Relaxed structures from a DFT study of these cases:
- tricarbonyl(cycloheptatriene)molybdenum adsorbed on a full inhibitor layer of 3-hexyne (bound by hexyne → C6H9* + ½ H2; 3.4 per nm²) on bare W(110)
- the reaction Mo(cht)(CO)3 → Mo(cht)(CO)2* + CO* (Mo(cht)(CO)3 = tricarbonyl(cycloheptatriene)molybdenum) at a full inhibitor layer of 3-hexyne (bound by hexyne → C6H9* + ½ H2; 3.4 per nm²) on bare W(110)
- the reaction Mo(cht)(CO)3 → C10H7MoO3* + H* (by C-H scission; Mo(cht)(CO)3 = tricarbonyl(cycloheptatriene)molybdenum) at a full inhibitor layer of 3-hexyne (bound by hexyne → C6H9* + ½ H2; 3.4 per nm²) on bare W(110)
- tricarbonyl(cycloheptatriene)molybdenum adsorbed on a full inhibitor layer of 3-hexyne (bound by hexyne → C6H9* + ½ H2; 3.4 per nm²), less one molecule per cell, on bare W(110)
- the reaction Mo(cht)(CO)3 → Mo(cht)(CO)2* + CO* (Mo(cht)(CO)3 = tricarbonyl(cycloheptatriene)molybdenum) at a full inhibitor layer of 3-hexyne (bound by hexyne → C6H9* + ½ H2; 3.4 per nm²), less one molecule per cell, on bare W(110)
- the reaction Mo(cht)(CO)3 → Mo(cht)(CO)3* (between the inhibitors; Mo(cht)(CO)3 = tricarbonyl(cycloheptatriene)molybdenum) at a full inhibitor layer of 3-hexyne (bound by hexyne → C6H9* + ½ H2; 3.4 per nm²), less one molecule per cell, on bare W(110)
- the reaction Mo(cht)(CO)3 → C10H7MoO3* + H* (by C-H scission; Mo(cht)(CO)3 = tricarbonyl(cycloheptatriene)molybdenum) at a full inhibitor layer of 3-hexyne (bound by hexyne → C6H9* + ½ H2; 3.4 per nm²), less one molecule per cell, on bare W(110)

They can include metastable forms and reference structures, such as a clean host or a free molecule. Learned potentials proposed many of the starting structures, and made any amorphous part.

A slab (C34H44MoO3W84), relaxed in r2SCAN+rVV10 with the first 42 atoms held:
166
Lattice="12.9382 0 0 -5.9863 11.47 0 0 0 27.5" pbc="T T F"
W 3.862 0.273 6
W 11.586 0.819 6
W 6.373 1.365 6
W 1.159 1.912 6
W 8.883 2.458 6
W 3.669 3.004 6
W -1.545 3.55 6
W 6.179 4.096 6
W 0.965 4.643 6
W 8.69 5.189 6
W 3.476 5.735 6
W -1.738 6.281 6
W 5.986 6.827 6
W 0.772 7.374 6
W 8.497 7.92 6
W 3.283 8.466 6
W -1.931 9.012 6
W 5.793 9.558 6
W 0.579 10.104 6
W -4.635 10.651 6
W 3.09 11.197 6
W 0 0 8.235
W 7.724 0.546 8.235
W 2.51 1.092 8.235
W 10.235 1.639 8.235
W 5.021 2.185 8.235
W -0.193 2.731 8.235
W 7.531 3.277 8.235
W 2.317 3.823 8.235
W 10.042 4.37 8.235
W 4.828 4.916 8.235
W -0.386 5.462 8.235
W 7.338 6.008 8.235
W 2.124 6.554 8.235
W -3.09 7.101 8.235
W 4.635 7.647 8.235
W -0.579 8.193 8.235
W 7.145 8.739 8.235
W 1.931 9.285 8.235
W -3.283 9.832 8.235
W 4.441 10.378 8.235
W -0.772 10.924 8.235
W 6.372 1.38 10.44
W 3.669 3.022 10.448
W 8.506 7.901 10.448
W 3.863 0.285 10.473
W 11.566 0.801 10.49
W 1.159 1.912 10.487
W 8.889 2.442 10.462
W -1.537 3.558 10.481
W 6.175 4.091 10.491
W 0.974 4.654 10.492
W 8.685 5.173 10.48
W 3.471 5.739 10.464
W -1.743 6.282 10.451
W 5.989 6.823 10.499
W 0.761 7.378 10.488
W 3.304 8.471 10.506
W -1.933 9.011 10.471
W 5.808 9.561 10.472
W 0.568 10.118 10.459
W -4.63 10.634 10.46
W 3.077 11.189 10.474
W 7.716 0.531 12.621
W 2.52 1.077 12.633
W 10.028 4.386 12.62
W -3.086 7.082 12.598
W -0.592 8.199 12.634
W 7.146 8.73 12.645
W -3.282 9.833 12.607
W -0.771 10.899 12.618
W 0.055 0.043 12.716
W 10.21 1.68 12.661
W 4.999 2.132 12.681
W -0.206 2.745 12.678
W 7.544 3.285 12.676
W 2.319 3.812 12.669
W 4.835 4.919 12.669
W -0.425 5.48 12.687
W 7.359 5.985 12.704
W 4.663 7.659 12.701
W 1.87 9.268 12.736
W 2.179 6.573 12.753
W 4.453 10.382 12.766
C 5.789 3.473 14.119
C 9.39 0.405 14.22
C 0.595 4.001 14.22
C 1.246 5.264 14.152
C 6.225 10.164 14.155
C 2.693 10.642 14.163
C 6.567 4.671 14.285
C 5.521 8.933 14.267
C 5.236 2.375 14.904
C 2.042 9.61 14.936
C 6.889 11.187 14.935
C 1.876 6.249 15
H 5.993 1.717 15.324
H 2.696 8.843 15.341
H -4.26 10.046 15.298
H 12.206 0.419 15.426
H 10.494 1.857 15.359
H -0.279 2.445 15.422
H 3.264 3.129 15.368
H 1.195 7.021 15.353
H 0.248 10.715 15.397
C 9.747 1.068 15.543
H 8.245 6.678 15.502
H 8.097 2.447 15.613
C 0.221 3.411 15.573
H 3.741 5.325 15.605
H 4.693 7.436 15.555
C 5.378 8.285 15.637
C 6.815 5.043 15.748
C 4.062 2.55 15.837
H -1.581 4.575 15.831
H 8.979 5.109 15.803
C 0.874 9.924 15.83
C -4.856 10.829 15.781
H 1.782 0.224 15.94
H 6.358 7.851 15.863
C 2.873 5.82 16.047
H 0.247 9.042 15.974
H 3.65 1.57 16.098
H 1.143 3.181 16.119
H 5.978 5.666 16.076
C 8.126 5.743 16.061
H 10.232 0.327 16.184
H -1.68 7.731 16.165
C 8.559 1.693 16.256
H 6.749 4.123 16.339
C -0.671 4.333 16.392
H -1.937 10.05 16.356
H 7.807 0.946 16.51
H -0.155 5.27 16.615
H 3.21 6.676 16.634
H 3.986 9.636 16.644
H 4.343 3.056 16.771
H 2.422 5.123 16.765
C 4.962 9.179 16.801
H 1.201 10.253 16.823
H -5.15 10.451 16.77
H 5.687 9.977 16.963
H 8.18 5.977 17.127
C -2.178 8.078 17.068
H 8.879 2.179 17.181
C -2.337 9.466 17.18
H -0.956 3.861 17.335
H 4.904 8.584 17.717
H -2.001 6.112 17.877
C -2.469 7.074 18.05
C -2.837 10.211 18.299
H -2.603 11.271 18.288
O 1.408 7.091 18.741
H 7.979 8.323 18.7
C 0.415 7.664 18.896
Mo -1.218 8.737 19.124
C -3.16 7.255 19.232
C 0.044 10.246 19.221
O 0.813 11.108 19.275
C -3.459 9.701 19.421
C -4.159 8.364 19.454
H -3.162 6.426 19.93
H -3.647 10.39 20.236
H 8.31 8.232 20.427
C -1.104 8.532 21.092
O -1.095 8.399 22.236

A slab (C34H44MoO3W84), relaxed in r2SCAN+rVV10 with the first 42 atoms held:
166
Lattice="12.9382 0 0 -5.9863 11.47 0 0 0 27.5" pbc="T T F"
W 3.862 0.273 6
W 11.586 0.819 6
W 6.373 1.365 6
W 1.159 1.912 6
W 8.883 2.458 6
W 3.669 3.004 6
W -1.545 3.55 6
W 6.179 4.096 6
W 0.965 4.643 6
W 8.69 5.189 6
W 3.476 5.735 6
W -1.738 6.281 6
W 5.986 6.827 6
W 0.772 7.374 6
W 8.497 7.92 6
W 3.283 8.466 6
W -1.931 9.012 6
W 5.793 9.558 6
W 0.579 10.104 6
W -4.635 10.651 6
W 3.09 11.197 6
W 0 0 8.235
W 7.724 0.546 8.235
W 2.51 1.092 8.235
W 10.235 1.639 8.235
W 5.021 2.185 8.235
W -0.193 2.731 8.235
W 7.531 3.277 8.235
W 2.317 3.823 8.235
W 10.042 4.37 8.235
W 4.828 4.916 8.235
W -0.386 5.462 8.235
W 7.338 6.008 8.235
W 2.124 6.554 8.235
W -3.09 7.101 8.235
W 4.635 7.647 8.235
W -0.579 8.193 8.235
W 7.145 8.739 8.235
W 1.931 9.285 8.235
W -3.283 9.832 8.235
W 4.441 10.378 8.235
W -0.772 10.924 8.235
W 6.369 1.376 10.442
W 3.68 3.024 10.428
W -1.707 6.277 10.432
W 5.791 9.577 10.448
W 3.843 0.273 10.486
W 11.561 0.804 10.484
W 1.164 1.901 10.479
W 8.884 2.452 10.462
W -1.523 3.553 10.475
W 6.184 4.105 10.493
W 0.996 4.637 10.46
W 8.696 5.172 10.478
W 3.481 5.741 10.458
W 5.997 6.84 10.516
W 0.771 7.369 10.499
W 8.501 7.926 10.456
W 3.293 8.469 10.505
W -1.927 9.011 10.518
W 0.564 10.101 10.462
W -4.641 10.621 10.464
W 3.06 11.197 10.464
W 7.726 0.541 12.625
W 2.511 1.095 12.605
W 10.203 1.683 12.648
W 2.322 3.826 12.626
W 10.028 4.341 12.632
W -3.053 6.99 12.577
W 0.041 0.035 12.683
W 4.991 2.19 12.656
W -0.206 2.728 12.673
W 7.544 3.325 12.683
W 4.843 4.956 12.685
W -0.391 5.46 12.702
W 4.61 7.685 12.677
W -0.567 8.21 12.747
W 7.116 8.746 12.713
W 1.865 9.272 12.732
W 4.449 10.397 12.73
W -0.739 11.016 12.679
W 7.335 5.986 12.765
W 2.176 6.562 12.753
W -3.283 9.811 12.792
C -4.072 8.121 14.102
C 2.747 10.632 14.149
C 9.387 0.427 14.215
C 5.772 3.475 14.162
C 0.629 3.947 14.211
C 1.317 5.183 14.153
C -1.387 6.518 14.183
C 6.144 10.213 14.153
C 6.551 4.656 14.342
C 5.39 9.003 14.266
O 7.67 7.524 14.372
C -1.757 9.989 14.356
O -0.998 10.946 14.769
C 5.171 2.353 14.865
C 2.243 9.538 14.944
C 6.715 11.305 14.906
C 1.862 6.22 14.991
Mo -2.332 8.21 15.005
H 2.973 8.765 15.133
H 5.881 1.624 15.243
H 11.962 0.538 15.268
H -0.07 2.226 15.257
H 3.267 3.228 15.349
H 10.437 1.884 15.405
H 1.102 6.912 15.351
C 0.338 3.211 15.513
O -1.394 6.484 15.499
H -4.471 10.283 15.534
C 9.697 1.083 15.553
H 8.031 2.444 15.554
H 3.781 5.444 15.636
H 4.576 7.538 15.607
H 3.397 1.492 15.683
C 3.933 2.446 15.717
C 5.266 8.381 15.651
H 8.056 4.954 15.807
C 6.966 5.069 15.753
H 6.79 6.138 15.834
H 6.248 7.946 15.847
H 1.542 0.539 15.893
H 0.558 10.453 15.938
C -5.081 11.121 15.857
H 1.301 2.999 15.99
H -1.569 4.087 16.049
C 2.864 5.86 16.06
C 1.326 9.707 16.116
H 10.158 0.346 16.216
C 8.473 1.694 16.215
H 0.847 8.749 16.333
H 7.714 0.939 16.427
C -0.593 3.891 16.5
H 3.125 6.736 16.66
H 3.938 9.737 16.737
H 4.157 2.655 16.772
H -0.196 4.849 16.829
H 2.453 5.114 16.755
C 4.923 9.286 16.83
H -3.068 10.168 16.837
H 6.449 3.305 16.937
C 6.309 4.384 16.943
H 5.652 10.086 16.94
H -5.425 10.931 16.883
H 5.238 4.583 16.973
H 1.886 9.991 17.019
H -0.833 9.465 17.105
H 8.748 2.183 17.153
H 7.891 6.85 17.256
C -2.897 9.221 17.335
H -0.735 3.245 17.371
C -1.6 8.806 17.493
C 8.808 7.16 17.736
H 4.935 8.693 17.749
H 9.553 5.204 17.767
H 6.744 4.775 17.867
C -3.172 6.248 17.988
H 7.995 9.123 17.967
C -4.003 8.599 18.132
C -1.158 7.676 18.258
C -1.862 6.536 18.496
H -0.116 7.693 18.562
H -1.335 5.719 18.98
H -3.749 8.673 19.199

A slab (C34H44MoO3W84), relaxed in r2SCAN+rVV10 with the first 42 atoms held:
166
Lattice="12.9382 0 0 -5.9863 11.47 0 0 0 27.5" pbc="T T F"
W 3.862 0.273 6
W 11.586 0.819 6
W 6.373 1.365 6
W 1.159 1.912 6
W 8.883 2.458 6
W 3.669 3.004 6
W -1.545 3.55 6
W 6.179 4.096 6
W 0.965 4.643 6
W 8.69 5.189 6
W 3.476 5.735 6
W -1.738 6.281 6
W 5.986 6.827 6
W 0.772 7.374 6
W 8.497 7.92 6
W 3.283 8.466 6
W -1.931 9.012 6
W 5.793 9.558 6
W 0.579 10.104 6
W -4.635 10.651 6
W 3.09 11.197 6
W 0 0 8.235
W 7.724 0.546 8.235
W 2.51 1.092 8.235
W 10.235 1.639 8.235
W 5.021 2.185 8.235
W -0.193 2.731 8.235
W 7.531 3.277 8.235
W 2.317 3.823 8.235
W 10.042 4.37 8.235
W 4.828 4.916 8.235
W -0.386 5.462 8.235
W 7.338 6.008 8.235
W 2.124 6.554 8.235
W -3.09 7.101 8.235
W 4.635 7.647 8.235
W -0.579 8.193 8.235
W 7.145 8.739 8.235
W 1.931 9.285 8.235
W -3.283 9.832 8.235
W 4.441 10.378 8.235
W -0.772 10.924 8.235
W 6.373 1.371 10.443
W 3.681 3.026 10.417
W 8.497 7.912 10.447
W -4.648 10.628 10.447
W 3.867 0.274 10.475
W 11.561 0.806 10.484
W 1.163 1.909 10.475
W 8.892 2.456 10.474
W -1.524 3.555 10.485
W 6.185 4.103 10.491
W 0.97 4.649 10.49
W 8.694 5.181 10.501
W 3.478 5.737 10.457
W -1.731 6.268 10.49
W 5.985 6.83 10.508
W 0.777 7.353 10.453
W 3.303 8.469 10.506
W -1.941 9.007 10.461
W 5.8 9.571 10.467
W 0.57 10.103 10.462
W 3.068 11.194 10.467
W 7.679 0.5 12.613
W 2.508 1.119 12.569
W 4.994 2.128 12.636
W 2.342 3.819 12.616
W -0.557 8.162 12.641
W -3.304 9.822 12.631
W 0.05 0.055 12.69
W 10.215 1.675 12.658
W -0.191 2.751 12.669
W 7.509 3.292 12.709
W 10.045 4.368 12.738
W 4.852 4.905 12.667
W 2.176 6.557 12.744
W -3.154 7.144 12.675
W 4.629 7.668 12.682
W 7.137 8.755 12.685
W 1.887 9.252 12.713
W -0.782 10.941 12.692
W -0.377 5.473 12.774
W 7.333 6 12.778
W 4.438 10.409 12.753
H 9.171 3.058 13.761
H 7.154 7.41 13.938
C -1.691 9.031 14.123
C 2.699 10.634 14.143
C 9.371 0.413 14.22
C 5.718 3.4 14.151
C 0.742 3.912 14.249
C 1.359 5.191 14.208
C 6.209 10.219 14.15
C 6.472 4.601 14.344
C 5.456 9.016 14.252
O -2.02 10.322 14.368
C 10.045 5.24 14.747
C 9.223 6.425 14.692
C 5.16 2.252 14.858
C 2.066 9.613 14.941
C 6.85 11.236 14.949
C 2.075 6.184 14.97
Mo -1.739 7.214 15.176
H 5.913 1.583 15.265
H 1.166 2.123 15.294
H -0.495 2.562 15.343
H 3.223 3.056 15.345
H 1.441 6.998 15.301
H 2.73 8.832 15.298
H 12.149 0.483 15.388
H -4.171 10.315 15.362
H 10.477 1.792 15.453
C 0.515 2.982 15.451
H 4.027 5.404 15.486
H 0.334 10.761 15.542
C 9.687 1.039 15.575
H 3.391 1.31 15.616
H 8.092 2.495 15.596
H 4.726 7.479 15.554
H 8.53 8.213 15.567
C 5.349 8.37 15.626
C 3.903 2.276 15.689
H -1.454 4.156 15.818
C 6.793 4.989 15.78
C 8.989 7.264 15.837
C -2.258 4.863 15.949
H 7.869 4.877 15.901
H 6.593 6.054 15.868
H 6.355 8.007 15.853
C 0.991 9.976 15.926
C -4.947 10.884 15.872
C 3.128 5.796 15.969
H 10.098 0.264 16.227
C 8.497 1.711 16.241
H 0.37 9.115 16.159
H 1.513 0.309 16.281
H 7.7 0.998 16.448
C -2.035 8.56 16.547
H 3.405 6.651 16.588
C -0.351 6.797 16.556
H 2.761 5.034 16.658
H 3.874 9.585 16.697
H -5.283 10.288 16.733
H 4.11 2.446 16.753
C 4.898 9.233 16.801
C 0.696 3.446 16.894
C 6.129 4.265 16.944
H 5.546 10.101 16.921
H 1.423 10.327 16.873
H 6.355 3.2 16.95
H 5.049 4.384 16.956
H 0.266 4.42 17.099
H 8.797 2.18 17.181
H 1.751 3.478 17.163
C 10.17 4.886 17.317
C 8.661 6.904 17.269
O -2.195 9.397 17.329
H 7.57 6.807 17.355
O 0.276 6.64 17.517
H 0.218 2.719 17.557
H 4.957 8.644 17.719
H 10.604 4.114 17.949
H 6.522 4.686 17.873
C 9.292 5.715 17.895
H -4.056 7.778 17.897
H 9.051 5.556 18.941

A slab (C34H44MoO3W84), relaxed in r2SCAN+rVV10 with the first 42 atoms held:
166
Lattice="12.9382 0 0 -5.9863 11.47 0 0 0 27.5" pbc="T T F"
W 3.862 0.273 6
W 11.586 0.819 6
W 6.373 1.365 6
W 1.159 1.912 6
W 8.883 2.458 6
W 3.669 3.004 6
W -1.545 3.55 6
W 6.179 4.096 6
W 0.965 4.643 6
W 8.69 5.189 6
W 3.476 5.735 6
W -1.738 6.281 6
W 5.986 6.827 6
W 0.772 7.374 6
W 8.497 7.92 6
W 3.283 8.466 6
W -1.931 9.012 6
W 5.793 9.558 6
W 0.579 10.104 6
W -4.635 10.651 6
W 3.09 11.197 6
W 0 0 8.235
W 7.724 0.546 8.235
W 2.51 1.092 8.235
W 10.235 1.639 8.235
W 5.021 2.185 8.235
W -0.193 2.731 8.235
W 7.531 3.277 8.235
W 2.317 3.823 8.235
W 10.042 4.37 8.235
W 4.828 4.916 8.235
W -0.386 5.462 8.235
W 7.338 6.008 8.235
W 2.124 6.554 8.235
W -3.09 7.101 8.235
W 4.635 7.647 8.235
W -0.579 8.193 8.235
W 7.145 8.739 8.235
W 1.931 9.285 8.235
W -3.283 9.832 8.235
W 4.441 10.378 8.235
W -0.772 10.924 8.235
W 3.681 3.016 10.436
W -1.717 6.269 10.41
W 5.79 9.581 10.445
W 3.847 0.263 10.507
W 11.562 0.806 10.479
W 6.364 1.373 10.452
W 1.163 1.898 10.482
W 8.88 2.456 10.464
W -1.528 3.554 10.474
W 6.182 4.101 10.496
W 1.001 4.629 10.456
W 8.703 5.185 10.496
W 3.479 5.736 10.456
W 5.995 6.84 10.51
W 0.768 7.368 10.495
W 8.502 7.928 10.467
W 3.294 8.474 10.499
W -1.927 9.007 10.508
W 0.567 10.114 10.453
W -4.637 10.616 10.467
W 3.059 11.203 10.463
W 7.709 0.543 12.625
W 2.512 1.079 12.624
W 10.194 1.696 12.647
W 2.321 3.81 12.633
W 10.012 4.351 12.645
W -3.018 7.044 12.642
W -0.526 8.227 12.629
W 0.028 0.038 12.678
W 4.989 2.182 12.676
W -0.204 2.72 12.664
W 7.539 3.326 12.689
W 4.836 4.955 12.684
W -0.398 5.437 12.686
W 2.174 6.57 12.747
W 4.605 7.682 12.657
W 7.103 8.764 12.701
W 1.887 9.281 12.728
W 4.442 10.41 12.726
W -0.753 10.98 12.72
W 7.324 5.99 12.758
W -3.26 9.784 12.845
C -1.409 6.6 14.005
C 1.313 5.201 14.136
C 9.374 0.447 14.216
C 5.759 3.501 14.169
C 0.611 3.971 14.195
C -4.106 7.985 14.211
C 5.382 9.02 14.235
C 6.149 10.222 14.165
C 2.742 10.649 14.154
C 6.578 4.659 14.347
O 7.575 7.491 14.319
C -2.054 10.227 14.491
O -1.117 11.027 14.819
C 5.146 2.391 14.883
C 2.218 9.563 14.941
C 6.668 11.367 14.884
C 1.854 6.227 14.989
H 11.878 0.582 15.193
O -1.195 7.184 15.163
H 2.941 8.797 15.168
H 5.848 1.666 15.285
H 3.206 3.234 15.308
H 1.108 6.937 15.338
H 10.354 1.949 15.414
H -0.266 2.392 15.358
H 4.294 7.638 15.444
Mo -2.687 8.501 15.439
C 0.211 3.364 15.531
C 9.66 1.109 15.56
H 7.898 2.341 15.569
H 3.76 5.427 15.639
C 5.151 8.305 15.553
C 3.906 2.512 15.731
C 7.103 4.985 15.75
H 6.002 7.638 15.695
H -4.543 10.429 15.736
H 1.496 0.712 15.78
H 3.408 1.539 15.775
H -1.652 4.428 15.824
H 8.116 4.565 15.783
H 7.245 6.059 15.83
H 0.543 10.543 15.894
C -5.153 11.319 15.878
H 1.128 3.142 16.091
C 2.843 5.844 16.062
C 1.238 9.726 16.057
H 10.166 0.392 16.214
C 8.408 1.643 16.236
H 0.65 8.816 16.185
C -0.712 4.245 16.354
H 7.713 0.839 16.479
H -0.258 5.218 16.546
H 2.421 5.088 16.739
H 3.105 6.704 16.683
H 4.146 9.847 16.72
H 4.122 2.816 16.764
H 7.819 7.838 16.786
C 4.997 9.171 16.797
H -5.544 11.326 16.902
H 6.267 3.411 17.006
C 6.317 4.497 16.957
H 5.297 4.884 16.958
H 5.894 9.766 16.972
H 1.767 9.898 17.007
C -4.101 8.035 17.107
H -2.545 10.905 17.105
H 8.664 2.173 17.157
H 9.211 5.906 17.2
H -0.942 3.767 17.31
C -2.571 9.843 17.33
C -3.317 6.882 17.438
H 4.843 8.532 17.67
C -1.353 9.292 17.819
H 6.806 4.853 17.869
C -3.833 9.262 17.946
H -0.486 9.941 17.854
H -4.658 9.96 17.882
C -2.071 6.897 18.035
C -1.176 7.988 18.232
H -1.66 5.925 18.282
H -0.2 7.726 18.626
H -3.684 9.007 19.003

A slab (C34H44MoO3W84), relaxed in r2SCAN+rVV10 with the first 42 atoms held:
166
Lattice="12.9382 0 0 -5.9863 11.47 0 0 0 27.5" pbc="T T F"
W 3.862 0.273 6
W 11.586 0.819 6
W 6.373 1.365 6
W 1.159 1.912 6
W 8.883 2.458 6
W 3.669 3.004 6
W -1.545 3.55 6
W 6.179 4.096 6
W 0.965 4.643 6
W 8.69 5.189 6
W 3.476 5.735 6
W -1.738 6.281 6
W 5.986 6.827 6
W 0.772 7.374 6
W 8.497 7.92 6
W 3.283 8.466 6
W -1.931 9.012 6
W 5.793 9.558 6
W 0.579 10.104 6
W -4.635 10.651 6
W 3.09 11.197 6
W 0 0 8.235
W 7.724 0.546 8.235
W 2.51 1.092 8.235
W 10.235 1.639 8.235
W 5.021 2.185 8.235
W -0.193 2.731 8.235
W 7.531 3.277 8.235
W 2.317 3.823 8.235
W 10.042 4.37 8.235
W 4.828 4.916 8.235
W -0.386 5.462 8.235
W 7.338 6.008 8.235
W 2.124 6.554 8.235
W -3.09 7.101 8.235
W 4.635 7.647 8.235
W -0.579 8.193 8.235
W 7.145 8.739 8.235
W 1.931 9.285 8.235
W -3.283 9.832 8.235
W 4.441 10.378 8.235
W -0.772 10.924 8.235
W 6.365 1.374 10.443
W 3.678 3.021 10.432
W -1.705 6.274 10.43
W 3.84 0.276 10.487
W 11.559 0.803 10.488
W 1.16 1.901 10.488
W 8.882 2.445 10.458
W -1.522 3.547 10.472
W 6.18 4.101 10.49
W 0.992 4.636 10.465
W 8.696 5.171 10.483
W 3.481 5.737 10.459
W 5.997 6.838 10.515
W 0.774 7.368 10.497
W 8.503 7.924 10.463
W 3.297 8.468 10.5
W -1.929 9.012 10.503
W 5.789 9.578 10.45
W 0.569 10.103 10.454
W -4.647 10.626 10.463
W 3.063 11.195 10.465
W 7.721 0.538 12.624
W 2.503 1.101 12.616
W 2.322 3.825 12.631
W 10.031 4.291 12.621
W -3.033 6.98 12.592
W 0.033 0.037 12.707
W 10.194 1.659 12.658
W 4.984 2.19 12.666
W -0.221 2.739 12.682
W 7.517 3.296 12.669
W 4.852 4.949 12.691
W -0.386 5.474 12.708
W 4.619 7.677 12.666
W -0.558 8.22 12.715
W 7.109 8.771 12.701
W 1.869 9.273 12.73
W 4.437 10.396 12.746
W -0.745 11.004 12.674
W 7.302 5.995 12.779
W 2.185 6.565 12.754
W -3.291 9.808 12.764
H 9.112 5.631 13.653
C -4.079 8.129 14.086
C 9.361 0.406 14.233
C 5.783 3.478 14.182
C 0.615 3.965 14.209
C 1.325 5.187 14.153
C -1.248 6.671 14.19
C 5.39 8.998 14.248
C 6.154 10.199 14.189
C 2.712 10.617 14.18
O 7.642 7.546 14.339
C 6.577 4.649 14.366
C -1.823 10.041 14.368
O -1.022 10.979 14.736
C 5.168 2.36 14.877
C 1.882 6.213 14.998
Mo -2.366 8.25 15.022
C 2.145 9.548 14.966
C 6.738 11.275 14.954
H -0.126 2.246 15.219
H 2.839 8.749 15.18
H 11.983 0.51 15.309
H 5.87 1.622 15.254
H 3.238 3.2 15.327
H 10.397 1.912 15.369
H 1.138 6.918 15.363
H 4.314 7.586 15.426
C 0.288 3.226 15.498
O -1.334 6.557 15.491
C 9.69 1.088 15.553
H 7.936 2.333 15.583
H 3.784 5.389 15.644
C 5.144 8.284 15.563
H -4.307 10.428 15.573
C 3.934 2.466 15.735
H 6.015 7.652 15.743
H 3.433 1.493 15.765
H 8.144 4.6 15.784
C 7.117 4.986 15.762
H 7.235 6.064 15.855
C -5.06 11.128 15.923
H 1.235 2.992 15.995
H -1.622 4.13 15.983
H 0.576 10.635 16.01
H 1.414 0.623 16.075
C 2.869 5.81 16.068
C 1.177 9.738 16.104
H 10.206 0.378 16.206
H 0.487 8.889 16.17
C 8.47 1.66 16.256
C -0.668 3.905 16.464
H 7.782 0.872 16.563
H 2.434 5.052 16.733
H 3.136 6.659 16.699
H 7.975 8.26 16.688
H 4.041 9.802 16.673
H 4.159 2.751 16.771
H -0.271 4.85 16.835
C 4.906 9.152 16.794
H -5.4 10.784 16.909
H 6.316 3.375 16.993
C 6.359 4.463 16.972
H 5.337 4.843 17.004
H 5.775 9.773 17.01
H 8.767 2.226 17.141
C -2.871 8.235 17.115
H 1.723 9.776 17.056
H -0.854 3.244 17.315
C -4.186 8.316 17.445
H 4.727 8.512 17.661
H 6.871 4.799 17.877
H -0.836 8.29 17.861
C -1.851 7.981 18.096
C 8.311 8.448 18.878
H 7.277 8.785 18.957
C -1.994 7.167 19.189
C 8.492 7.075 19.439
H -3.974 9.156 19.4
C -3.211 6.553 19.623
H 7.613 6.496 19.705
H -1.085 6.87 19.705
H 9.811 5.602 20.141
